Relaxed structures: amorphous Sb35Ge10Se33Te22

A learned potential made each cell by melting and quenching, and DFT then relaxed it at 0 K.

A cell of the glass, with its volume free (Ge10Sb34Se32Te21), relaxed in r2SCAN+rVV10:
97
Lattice="14.5598 0 0 0 14.5598 0 0 0 14.5598" pbc="T T T"
Te 11.088 12.263 0.077
Se 9.633 5.053 0.359
Te 12.815 8.783 0.643
Te 11.765 1.244 0.826
Sb 14.109 12.072 0.879
Se 6.049 3.718 1.018
Sb 14.517 0.377 1.254
Ge 2.374 4.842 1.426
Sb 7.391 5.895 1.437
Se 3.588 6.925 1.354
Sb 7.302 11.672 1.488
Se 0.028 5.295 1.64
Te 7.16 0.007 1.915
Se 9.323 8.722 2.273
Te 2.424 12.618 2.27
Sb 11.566 3.66 2.411
Sb 2.959 1.163 2.723
Se 5.845 10.223 3.073
Se 0.61 8.828 3.206
Sb 11.59 9.212 3.509
Se 9.821 11.965 3.464
Sb 6.046 3.648 3.622
Ge 5.453 0.971 3.729
Te 3.032 3.948 3.832
Se 11.954 6.607 3.789
Sb 9.812 0.192 3.955
Te 9.213 3.174 3.981
Sb 14.542 6.433 4.063
Te 13.146 12.852 4.123
Ge 1.183 13.074 4.512
Se 12.964 3.102 4.669
Sb 2.659 9.405 4.736
Se 1.682 0.806 4.966
Sb 7.655 7.709 5.195
Ge 6.006 13.531 5.22
Sb 6.526 10.451 5.57
Sb 12.213 0.377 5.849
Te 5.03 6.664 5.858
Sb 9.209 11.555 5.919
Se 10.494 9.148 5.951
Se 8.227 14.402 6.043
Sb 11.196 4.519 6.148
Te 1.755 11.412 6.44
Ge 2.198 7.361 6.635
Se 14.192 7.794 6.69
Sb 4.448 1.875 6.783
Te 7.076 2.937 7.193
Se 0.732 4.064 7.213
Se 4.772 13.974 7.32
Ge 13.42 5.596 7.385
Sb 12.753 10.262 7.452
Te 8.623 6.767 7.691
Te 11.463 12.971 8.049
Se 0.711 0.027 8.216
Sb 6.135 5.489 8.204
Te 11.028 2.629 8.273
Sb 4.453 9.822 8.543
Se 2.368 8.344 8.886
Te 7.529 11.728 8.948
Se 11.254 9.144 9.237
Se 3.559 2.625 9.275
Ge 13.681 13.274 9.43
Sb 1.326 4.794 9.605
Se 14.491 11 9.578
Se 13.413 5.971 9.783
Ge 1.78 1.178 10.014
Sb 10.784 4.843 10.079
Se 3.551 11.581 10.248
Te 5.855 8.125 10.339
Sb 5.567 13.202 10.448
Sb 6.735 1.887 10.457
Se 8.946 0.573 10.846
Se 0.278 2.754 10.94
Sb 8.03 9.821 10.964
Te 7.848 4.475 11.209
Sb 12.779 9.66 11.302
Te 12.969 14.17 11.734
Se 2.437 14.277 11.74
Sb 11.071 12.093 11.775
Se 10.878 7.466 12.203
Te 11.666 3.351 12.29
Se 4.048 4.781 12.522
Te 0.482 7.06 12.554
Se 3.456 8.862 12.56
Sb 7.077 12.091 12.639
Se 5.935 1.264 12.932
Ge 9.192 3.347 13.244
Se 0.686 11.391 13.182
Sb 8.372 0.626 13.434
Sb 1.827 3.828 13.521
Ge 4.315 6.917 13.639
Te 6.87 7.409 13.68
Sb 12.592 6.262 13.789
Sb 2.41 0.966 14.071
Sb 1.472 9.101 14.271
Sb 10.185 9.391 14.425
Se 5.285 11.524 14.364

A cell of the glass, with its volume free (Ge10Sb36Se34Te23), relaxed in r2SCAN+rVV10:
103
Lattice="14.8779 0 0 0 14.8779 0 0 0 14.8779" pbc="T T T"
Sb 11.995 10.708 0.133
Te 5.703 11.621 0.298
Ge 1.249 13.368 0.414
Ge 7.847 9.749 0.459
Ge 6.715 2.048 0.82
Se 1.284 11.07 0.882
Te 1.089 6.099 1.295
Se 6.91 7.089 1.336
Se 10.903 8.596 1.318
Sb 11.103 1.605 1.488
Se 5.028 0.392 1.644
Ge 2.973 1.487 1.648
Se 13.757 2.652 1.717
Se 8.469 0.371 1.872
Sb 4.474 4.992 2.299
Sb 8.594 5.193 2.427
Se 1.665 14.515 2.486
Sb 13.298 0.07 2.667
Sb 13.513 6.134 2.788
Sb 4.11 11.951 2.85
Te 12.641 11.968 2.756
Ge 10.06 12.98 3.004
Se 6.586 3.571 3.132
Sb 1.849 8.459 3.228
Se 2.79 3.208 3.259
Te 5.117 9.35 3.286
Se 8.755 10.898 3.594
Sb 10.958 9.552 3.787
Te 10.583 3.061 3.851
Se 14.155 8.386 3.913
Sb 8.51 1.122 4.389
Se 14.246 4.432 4.617
Sb 6.252 13.09 4.635
Se 2.395 6.567 4.993
Te 10.123 7.005 5.043
Te 1.947 10.91 5.165
Se 10.142 14.172 5.27
Se 6.307 6.737 5.383
Te 4.708 0.405 5.592
Sb 13.102 0.574 5.581
Ge 4.202 9.743 5.687
Te 1.042 0.976 5.807
Te 13.358 12.657 5.943
Sb 8.003 8.7 6.141
Ge 13.585 5.426 6.698
Sb 4.166 7.291 6.732
Sb 12.864 8.114 6.812
Te 5.899 11.374 6.866
Se 7.712 3.134 7.261
Ge 5.938 1.551 7.541
Te 10.517 10.697 7.45
Te 11.746 3.763 7.614
Se 0.809 4.818 7.718
Sb 2.486 12.746 7.816
Ge 14.672 12.747 8.184
Sb 8.82 12.887 8.232
Te 4.109 3.209 8.397
Se 0.063 8.942 8.369
Sb 1.147 1.675 8.627
Se 7.567 8.038 8.627
Se 11.504 7.31 8.848
Se 10.79 14.346 9.047
Sb 6.468 4.649 9.077
Se 6.564 0.08 9.344
Se 14.08 14.784 9.374
Sb 13.572 10.742 9.644
Sb 9.743 9.087 9.685
Sb 2.711 10.477 9.68
Se 2.851 14.585 9.733
Sb 9.595 1.6 10.124
Sb 0.519 5.48 10.236
Sb 12.182 4.578 10.298
Te 3.334 6.249 10.35
Se 8.312 11.92 10.644
Te 9.617 5.593 10.996
Se 11.92 2.158 11.243
Se 0.679 3.106 11.219
Se 4.805 11.016 11.23
Sb 5.313 1.4 11.266
Se 6.971 3.405 11.365
Ge 5.472 8.529 11.508
Sb 0.741 11.336 11.615
Sb 0.919 14.255 11.572
Sb 10.437 12.845 11.834
Te 12.042 9.036 12.41
Se 0.964 8.122 12.498
Sb 9.444 0.536 12.787
Te 7.871 8.88 12.753
Sb 2.687 6.233 13.124
Te 6.726 14.781 13.222
Sb 10.515 6.762 13.427
Se 2.971 13.628 13.614
Te 12.993 5.341 13.693
Sb 3.232 10.894 13.7
Se 4.491 7.98 13.819
Sb 6.753 5.909 13.913
Sb 14.239 1.916 14.114
Te 2.132 2.293 14.17
Se 14.022 14.059 14.332
Sb 14.087 7.869 14.362
Te 9.546 12.069 14.514
Te 9.025 4.129 14.686
Se 4.794 4.16 14.703

A cell of the glass, with its volume free (Ge10Sb34Se32Te21), relaxed in r2SCAN+rVV10:
97
Lattice="14.6748 0 0 0 14.6748 0 0 0 14.6748" pbc="T T T"
Sb 7.063 2.503 0.067
Te 9.772 3.335 0.105
Ge 14.648 11.177 0.293
Se 9.856 13.954 0.27
Se 2.991 1.608 0.411
Ge 0.737 7.608 0.693
Sb 7.486 11.185 0.8
Ge 2.359 13.991 0.837
Sb 13.459 1.067 0.901
Sb 9.974 9.723 0.916
Se 4.56 13.168 1.287
Ge 10.804 1.233 1.399
Se 6.642 5.597 1.729
Te 12.679 12.155 1.734
Te 5.788 9.189 1.81
Se 1.352 9.902 1.808
Sb 9.21 5.768 2.09
Se 1.248 5.822 2.527
Se 6.819 1.784 2.553
Te 12.81 7.942 2.798
Se 1.039 13.806 2.753
Te 8.25 12.438 3.292
Sb 14.246 2.309 3.382
Ge 6.297 3.978 3.401
Sb 3.621 6.735 3.404
Te 12.292 4.378 3.534
Se 10.159 0.993 3.654
Se 3.983 4.156 3.836
Sb 5.026 13.987 3.759
Se 8.777 7.916 3.859
Sb 13.661 10.447 3.871
Sb 2.564 0.86 4.117
Ge 14.539 6.573 4.535
Sb 12.474 0.643 4.943
Sb 6.794 10.511 4.881
Se 11.154 10.357 4.972
Ge 11.165 7.805 5.052
Te 1.812 8.589 5.077
Se 7.816 4.253 5.217
Te 4.233 11.783 5.278
Ge 7.695 6.608 5.628
Te 5.302 7.56 5.874
Sb 11.407 3.175 5.954
Ge 9.133 13.048 6.058
Te 1.099 14.288 6.143
Te 1.113 3.847 6.173
Te 4.525 1.805 6.65
Te 8.126 0.621 7.174
Se 7.94 11.177 7.159
Se 13.156 7.784 7.269
Se 14.134 11.419 7.346
Se 9.284 6.876 7.404
Se 11.152 13.11 7.478
Sb 11.754 10.502 7.585
Sb 13.423 4.268 7.702
Sb 0.649 9.043 7.73
Sb 5.641 14.079 7.713
Sb 1.893 1.684 7.884
Sb 4.442 5.311 8.187
Te 13.239 1.611 8.719
Te 1.819 6.249 8.839
Se 7.417 4.045 9.077
Se 5.55 7.482 9.246
Sb 3.574 10.411 9.262
Te 2.561 13.079 9.388
Sb 8.441 6.309 9.891
Sb 9.668 13.418 10.049
Se 6.052 0.375 10.15
Se 3.775 3.888 10.375
Se 10.807 5.209 10.394
Sb 6.057 11.188 10.624
Te 12.407 13.503 10.86
Sb 13.317 2.95 11.204
Sb 6.138 3.316 11.249
Se 10.642 9.065 11.255
Te 9.225 1.363 11.505
Ge 4.926 7.069 11.51
Te 1.968 9.703 11.483
Sb 3.873 14.453 11.47
Sb 2.238 6.893 11.621
Sb 12.261 7.058 11.551
Se 0.727 1.465 11.809
Se 8.837 11.84 12.033
Sb 11.802 0.925 12.646
Se 6.36 5.542 12.635
Se 4.902 12.395 12.603
Te 6.115 9.156 12.651
Sb 11.19 10.861 13.147
Se 13.808 9.681 13.405
Sb 1.647 3.181 13.511
Sb 7.786 14.56 13.55
Se 1.245 12.846 13.748
Se 11.759 6.58 14.061
Sb 9.271 7.285 14.259
Sb 3.801 9.786 14.507
Te 13.787 3.751 14.599
Se 3.181 7.256 14.603

A cell of the glass, with its volume free (Ge10Sb36Se34Te23), relaxed in r2SCAN+rVV10:
103
Lattice="14.8404 0 0 0 14.8404 0 0 0 14.8404" pbc="T T T"
Se 6.614 6.072 0.174
Sb 8.696 2.541 0.279
Te 13.998 11.138 0.417
Sb 11.882 5.627 0.729
Te 0.725 3.433 0.847
Se 12.799 0.101 0.964
Se 8.736 13.867 1.186
Te 2.008 14.347 1.243
Te 4.928 2.323 1.263
Se 3.396 6.373 1.582
Sb 8.62 7.17 1.623
Se 5.276 12.671 1.656
Sb 10.235 11.781 1.759
Te 11.624 8.623 2.237
Sb 12.688 2.243 2.393
Se 9.794 4.885 2.378
Sb 5.315 4.876 2.696
Ge 14.328 8.796 2.782
Sb 13.934 13.548 2.936
Sb 2.324 1.68 3.021
Sb 5.647 9.961 2.968
Sb 6.677 14.441 3.005
Te 2.56 10.034 3.198
Se 0.006 6.466 3.417
Se 8.534 10.694 3.469
Te 10.347 1.087 3.791
Sb 2.48 7.047 3.958
Se 5.94 7.482 4.107
Sb 11.201 13.26 4.162
Te 14.469 1.082 4.462
Se 7.477 3.624 4.661
Te 3.912 14.513 4.678
Te 3.579 4.277 4.955
Sb 7.798 12.625 5.077
Ge 13.862 9.608 5.187
Sb 9.895 4.645 5.314
Se 9.286 7.2 5.342
Se 5.637 11.11 5.281
Se 14.766 11.865 5.616
Sb 2.19 10.563 6.025
Se 11.72 9.837 6.286
Sb 6.597 7.39 6.645
Se 0.646 8.57 6.641
Se 12.562 5.89 6.678
Sb 6.203 4.451 6.752
Ge 11.061 7.634 6.937
Sb 4.036 1.556 6.965
Te 12.261 13.925 7.14
Sb 11.022 1.621 7.157
Se 8.756 0.48 7.488
Se 1.88 0.404 7.677
Te 3.884 7.653 7.71
Sb 1.659 5.48 7.824
Se 9.165 11.4 7.813
Se 14.423 3.356 7.918
Se 8.823 4.252 7.872
Te 4.918 12.195 8.311
Ge 13.963 12.316 8.741
Ge 10.013 13.568 8.868
Se 5.582 1.185 9.114
Se 10.298 7.754 9.22
Ge 7.284 11.492 9.194
Se 3.129 3.909 9.251
Sb 8.148 6.285 9.438
Sb 12.856 4.693 9.566
Sb 1.192 2.059 9.693
Se 1.322 11.043 9.793
Te 0.39 7.008 9.924
Te 12.137 10.446 9.948
Te 11.498 1.963 10.057
Sb 4.391 9.223 10.188
Se 6.988 9.337 10.152
Se 14.458 14.245 10.275
Sb 8.692 2.386 10.547
Sb 5.088 13.954 10.548
Ge 1.942 13.323 10.582
Se 7.676 13.112 10.878
Sb 9.506 4.951 11.686
Sb 14.366 10.364 11.657
Te 5.052 6.956 11.806
Te 14.174 3.712 11.997
Sb 1.558 5.474 12.028
Se 5.82 3.555 12.259
Sb 10.515 10.145 12.475
Te 2.924 1.453 12.555
Te 4.613 11.217 12.767
Te 8.702 0.793 12.905
Se 10.75 12.59 13.005
Sb 13.504 12.856 12.954
Se 1.524 12.952 13.007
Se 2.124 8.983 13.145
Se 13.221 7.381 13.396
Ge 7.635 4.428 13.516
Sb 3.735 3.742 13.937
Sb 5.078 8.697 14.051
Sb 0.545 1.056 14.183
Te 11.363 3.092 14.257
Se 10.014 6.911 14.269
Sb 0.806 7.084 14.394
Sb 6.926 12.571 14.41
Te 7.847 9.855 14.523
Ge 2.442 11.132 14.471
Ge 12.199 9.31 14.551

A cell of the glass, with its volume free (Ge10Sb34Se32Te21), relaxed in r2SCAN+rVV10:
97
Lattice="14.5816 0 0 0 14.5816 0 0 0 14.5816" pbc="T T T"
Sb 8.1 13.519 0.032
Se 2.395 8.127 0.273
Se 6.203 8.441 0.535
Sb 8.302 9.97 0.54
Se 5.926 0.384 0.926
Se 1.154 4.038 1.066
Te 5.167 4.901 1.342
Te 9.444 3.958 1.67
Te 12.54 1.568 1.93
Te 11.57 11.844 1.977
Te 9.859 8.123 2.139
Se 2.47 0.21 2.21
Se 12.642 5.887 2.152
Sb 12.57 9.208 2.371
Sb 4.602 13.285 2.417
Sb 14.006 13.246 2.507
Sb 5.084 9.431 2.681
Sb 2.153 5.715 2.944
Te 9.081 0.625 2.981
Sb 7.312 5.871 2.957
Te 0.933 10.749 3.01
Sb 13.991 3.868 3.086
Sb 5.17 2.631 3.234
Se 7.193 10.469 3.756
Sb 11.334 1.321 4.517
Te 5.151 7.204 4.572
Te 2.786 3.611 4.653
Se 11.227 3.991 4.7
Sb 7.393 3.646 4.814
Ge 10.698 11.693 4.924
Te 5.186 14.56 5.016
Sb 7.912 13.678 5.067
Se 11.97 9.519 5.277
Se 9.325 7.198 5.441
Se 12.772 13.098 5.524
Te 1.366 8.01 5.587
Sb 14.169 10.877 5.665
Sb 7.223 8.689 5.932
Se 1.914 12.998 6.008
Sb 0.643 5.358 6.218
Se 4.529 10.28 6.674
Sb 8.898 1.18 6.856
Sb 5.633 4.32 6.977
Ge 11.743 4.364 6.985
Se 12.758 6.486 7.22
Te 9.664 11.307 7.598
Sb 0.499 14.505 7.635
Se 13.324 2.772 7.658
Ge 2.737 11.518 7.754
Te 2.921 1.438 7.878
Sb 6.3 1.712 8.05
Sb 9.611 6.991 8.073
Se 9.729 4.365 8.236
Sb 1.184 9.308 8.248
Sb 6.45 12.045 8.263
Te 6.787 6.577 8.422
Se 2.092 5.482 8.465
Ge 9.629 13.739 8.465
Sb 3.944 8.496 8.65
Se 11.713 14.529 9.34
Se 4.048 12.659 9.454
Se 0.777 13.074 9.749
Se 6.941 9.951 9.777
Sb 2.24 3.266 9.896
Sb 14.007 6.253 9.971
Se 7.832 13.684 10.069
Sb 13.541 3.347 10.204
Te 12.146 10.184 10.182
Ge 6.779 2.35 10.692
Se 4.668 3.905 10.909
Sb 12.926 12.824 10.89
Sb 4.437 10.15 10.959
Se 11.563 6.62 11.068
Sb 10.925 4.112 11.279
Ge 8.558 11.471 11.368
Te 1.311 9.897 11.486
Se 5.426 0.473 11.648
Se 4.545 7.43 11.644
Se 1.174 5.669 12.107
Ge 2.389 7.683 12.51
Te 9.172 8.761 12.662
Ge 11.399 10.174 12.701
Te 8.147 5.521 12.912
Se 1.885 1.316 12.985
Se 6.745 11.915 13.038
Te 9.144 1.061 13.095
Sb 4.373 2.263 13.094
Te 10.747 12.711 13.088
Se 12.335 3.836 13.558
Te 13.176 8.813 14.055
Se 3.444 12.244 14.106
Sb 7.504 3.176 14.314
Ge 14.046 5.679 14.382
Sb 1.214 10.538 14.413
Se 14.369 13.297 14.414
Ge 2.037 14.088 14.518
Sb 10.559 6.01 14.571

A cell of the glass, with its volume free (Ge10Sb36Se34Te23), relaxed in r2SCAN+rVV10:
103
Lattice="14.879 0 0 0 14.879 0 0 0 14.879" pbc="T T T"
Sb 3.721 5.923 0.053
Te 10.859 1.782 0.204
Te 14.484 14.556 0.513
Sb 14.568 6.665 0.604
Se 10.733 5.645 0.653
Se 6.918 10.48 0.693
Te 11.166 12.557 0.668
Sb 13.542 10.762 0.86
Sb 8.247 1.253 1.225
Sb 0.9 2.722 1.179
Te 4.685 0.5 1.282
Sb 3.752 8.641 1.325
Sb 5.898 4.315 1.35
Se 1.59 5.178 1.945
Ge 11.847 7.628 1.932
Te 0.957 8.803 1.995
Se 9.731 9.038 2.023
Sb 7.185 6.757 2.092
Te 2.659 12.043 2.399
Sb 12.375 0.276 2.525
Ge 1.16 14.201 2.611
Ge 9.421 5.43 2.711
Te 8.456 13.822 2.927
Sb 2.769 1.442 3.154
Te 13.199 2.967 3.164
Ge 5.586 13.382 3.161
Te 8.762 2.952 3.446
Se 13.119 10.096 3.406
Te 4.379 4.368 3.74
Sb 10.577 10.581 3.921
Te 4.287 7.962 4.032
Se 11.102 6.153 4.205
Te 14.279 13.985 4.568
Se 6.668 10.842 4.877
Ge 0.06 1.824 4.96
Sb 14.433 6.689 4.975
Ge 4.153 10.383 5.214
Sb 7.56 8.109 5.315
Se 5.366 14.634 5.265
Se 11.027 0.302 5.358
Sb 8.203 0.309 5.464
Sb 11.198 2.858 5.698
Sb 6.264 3.743 5.731
Se 1.207 4.748 5.747
Se 8.142 5.453 5.739
Sb 10.445 8.418 5.926
Se 0.764 8.762 6.05
Sb 3.006 7.002 6.777
Se 13.558 2.172 7.018
Se 8.826 13.239 7.072
Se 13.003 6.464 7.198
Sb 6.516 12.102 7.156
Sb 3.533 2.254 7.335
Se 4.309 9.264 7.517
Te 2.347 14.143 7.467
Se 4.773 4.829 7.611
Se 9.457 2.776 7.744
Sb 6.854 8.015 8.123
Sb 0.056 4.387 8.153
Te 13.257 12.994 8.238
Te 11.369 10.037 8.267
Sb 14.33 8.39 8.454
Te 5.928 1.242 8.65
Se 9.367 6.47 8.615
Se 7.622 10.389 8.817
Sb 10.94 1.312 9.246
Se 1.934 2.746 9.245
Te 1.741 6.761 9.374
Sb 0.267 14.774 9.35
Sb 4.313 13.526 9.489
Ge 10.529 8.078 9.787
Se 12.647 3.293 9.9
Se 2.375 11.504 9.986
Ge 12.451 12.809 10.679
Se 10.096 12.44 10.873
Te 12.71 7.222 11.036
Se 4.432 4.211 11.12
Se 9.254 1.582 11.195
Sb 6.577 5.682 11.272
Sb 5.542 1.859 11.407
Se 3.516 0.173 11.505
Se 8.954 8.759 11.466
Sb 3.797 9.781 11.587
Sb 11.529 4.698 11.733
Sb 0.942 12.904 11.667
Se 13.826 11.206 11.795
Se 12.811 0.015 11.859
Se 5.865 11.35 11.86
Sb 0.85 4.273 12.177
Sb 10.503 10.444 12.638
Sb 10.392 14.724 12.875
Te 1.188 6.979 13.042
Te 5.654 7.529 13.211
Te 8.016 4.297 13.317
Te 13.427 3.853 13.745
Se 2.489 10.368 13.708
Te 2.632 2.732 13.791
Se 7.659 13.547 13.942
Ge 5.75 12.046 14.148
Sb 8.518 6.878 14.406
Se 12.601 8.737 14.437
Ge 8.917 11.499 14.597
Sb 3.238 12.954 14.654
